Relaxed structures from a DFT study of rutile TiO2 with 2 Al for Ti and 1 O vacancy in 16 formula units; lowest arrangement found, (101) film at +1% biaxial strain

They can include metastable forms, forms that only their symmetry keeps from distorting, and reference structures, such as a clean host or a free molecule. Many lattices were held, and may come from another functional. Learned potentials proposed many of the starting structures, and made any amorphous part.

A crystal, started in the rutile structure (2 Al, 31 O and 14 Ti atoms), relaxed in PBEsol while clamped as a (101) film:
47
Lattice="4.6073 4.6749 5.818 4.6922 4.6697 -5.8897 -4.517 4.5764 -5.8185" pbc="T T T"
O 1.032 8.355 -10.221
O -1.224 7.863 -8.621
Ti 2.407 6.912 -7.256
O 1.064 8.415 -7.257
O 1.479 6.041 -5.869
O 3.327 7.828 -5.875
O 3.294 12.42 -5.876
Ti 0.001 4.626 -5.772
O -1.387 7.717 -5.842
Ti 4.726 9.221 -5.809
O 1.045 8.415 -4.45
O 0.972 3.684 -4.408
O -0.857 5.51 -4.398
O 3.781 5.541 -4.401
O 5.612 8.369 -4.436
O 3.77 10.186 -4.444
Ti 2.393 6.917 -4.333
O -1.259 7.865 -3.068
O 6.131 6.146 -2.995
O 6.108 10.714 -2.978
O -1.365 3.183 -2.912
Ti 4.828 4.838 -2.899
O 1.467 6.038 -2.941
O 3.284 7.856 -2.948
Ti 4.672 9.263 -2.881
Ti 0.027 4.586 -2.843
Ti 7.211 7.236 -1.73
O 0.935 3.7 -1.466
O -0.892 5.522 -1.473
O 5.599 8.348 -1.512
O 0.968 8.358 -1.487
O 3.773 10.177 -1.502
Al 2.277 2.285 -1.442
O 3.83 5.604 -1.433
Ti 2.33 6.954 -1.402
Ti 0.098 0.105 0.004
O 1.388 1.407 -0.016
Ti 4.375 4.399 -0.031
O 1.444 6.038 -0.016
O 3.238 7.88 -0.017
Al 2.262 2.291 1.405
O 3.788 5.589 1.371
Ti 2.308 6.959 1.52
Ti 7.174 7.229 1.611
Ti 4.779 4.832 2.837
O 6.082 6.149 2.887
O 3.714 5.542 4.332

A crystal, started in the rutile structure (2 Al, 31 O and 14 Ti atoms), relaxed in r2SCAN+rVV10 while clamped as a (101) film:
47
Lattice="4.595 4.6603 5.8326 4.6787 4.6569 -5.9044 -4.5074 4.5676 -5.8326" pbc="T T T"
O 1.026 8.332 -10.24
O -1.226 7.843 -8.631
Ti 2.401 6.897 -7.316
O 1.065 8.399 -7.269
O 1.47 6.03 -5.878
O 3.321 7.8 -5.882
Ti 4.72 9.188 -5.852
O 3.288 12.396 -5.882
Ti -0.007 4.621 -5.815
O -1.386 7.699 -5.849
O 1.045 8.4 -4.457
O 0.963 3.67 -4.407
O -0.857 5.498 -4.399
O 3.767 5.524 -4.406
Ti 2.383 6.897 -4.386
O 5.596 8.348 -4.437
O 3.751 10.156 -4.443
O -1.261 7.844 -3.071
O 6.114 6.13 -3.01
O 6.087 10.685 -2.98
O -1.364 3.173 -2.91
Ti 0.024 4.573 -2.879
Ti 4.815 4.823 -2.904
O 1.461 6.021 -2.942
O 3.27 7.833 -2.946
Ti 4.656 9.237 -2.917
Ti 7.19 7.214 -1.726
O 0.934 3.689 -1.46
O -0.893 5.506 -1.465
O 0.962 8.333 -1.484
O 5.579 8.325 -1.504
O 3.758 10.153 -1.495
Al 2.272 2.28 -1.436
O 3.824 5.595 -1.43
Ti 2.326 6.937 -1.447
Ti 0.096 0.102 0.007
O 1.386 1.406 -0.008
Ti 4.365 4.388 -0.028
O 1.441 6.02 -0.01
O 3.22 7.862 -0.009
Al 2.258 2.285 1.412
O 3.782 5.579 1.379
Ti 2.3 6.937 1.481
Ti 7.155 7.207 1.621
Ti 4.767 4.817 2.849
O 6.064 6.131 2.917
O 3.699 5.523 4.35

A crystal, started in the rutile structure (2 Al, 31 O and 14 Ti atoms), relaxed in LDA while clamped as a (101) film:
47
Lattice="4.5587 4.6269 5.7733 4.6454 4.6227 -5.8464 -4.4742 4.5361 -5.7732" pbc="T T T"
O 1.019 8.271 -10.131
O -1.209 7.795 -8.535
Ti 2.389 6.857 -7.262
O 1.056 8.332 -7.192
Ti 0.013 4.594 -5.783
O 1.458 5.98 -5.818
O -1.376 7.644 -5.784
O 3.291 7.747 -5.819
Ti 4.694 9.139 -5.82
O 3.266 12.31 -5.817
O 0.959 3.645 -4.355
O 3.737 5.483 -4.358
Ti 2.37 6.859 -4.36
O 1.036 8.334 -4.408
O 5.55 8.288 -4.386
O 3.723 10.086 -4.393
O -0.852 5.454 -4.35
O 6.066 6.085 -2.959
O -1.247 7.795 -3.038
O -1.354 3.15 -2.876
Ti 0.035 4.556 -2.877
Ti 4.771 4.779 -2.876
O 1.446 5.974 -2.912
O 3.246 7.777 -2.913
Ti 4.635 9.183 -2.915
O 6.038 10.604 -2.95
Ti 7.135 7.161 -1.706
Ti 2.317 6.892 -1.451
O 0.952 8.271 -1.468
O 5.539 8.268 -1.48
O 3.726 10.078 -1.478
Al 2.251 2.259 -1.419
O 0.923 3.661 -1.44
O -0.886 5.471 -1.443
O 3.788 5.552 -1.413
Ti 0.083 0.089 0.011
O 1.366 1.387 -0.004
Ti 4.335 4.358 -0.026
O 1.422 5.975 -0.009
O 3.198 7.801 -0.005
Al 2.236 2.264 1.404
O 3.746 5.536 1.366
Ti 2.292 6.893 1.449
Ti 7.1 7.153 1.611
Ti 4.721 4.774 2.826
O 6.015 6.085 2.875
O 3.666 5.482 4.305
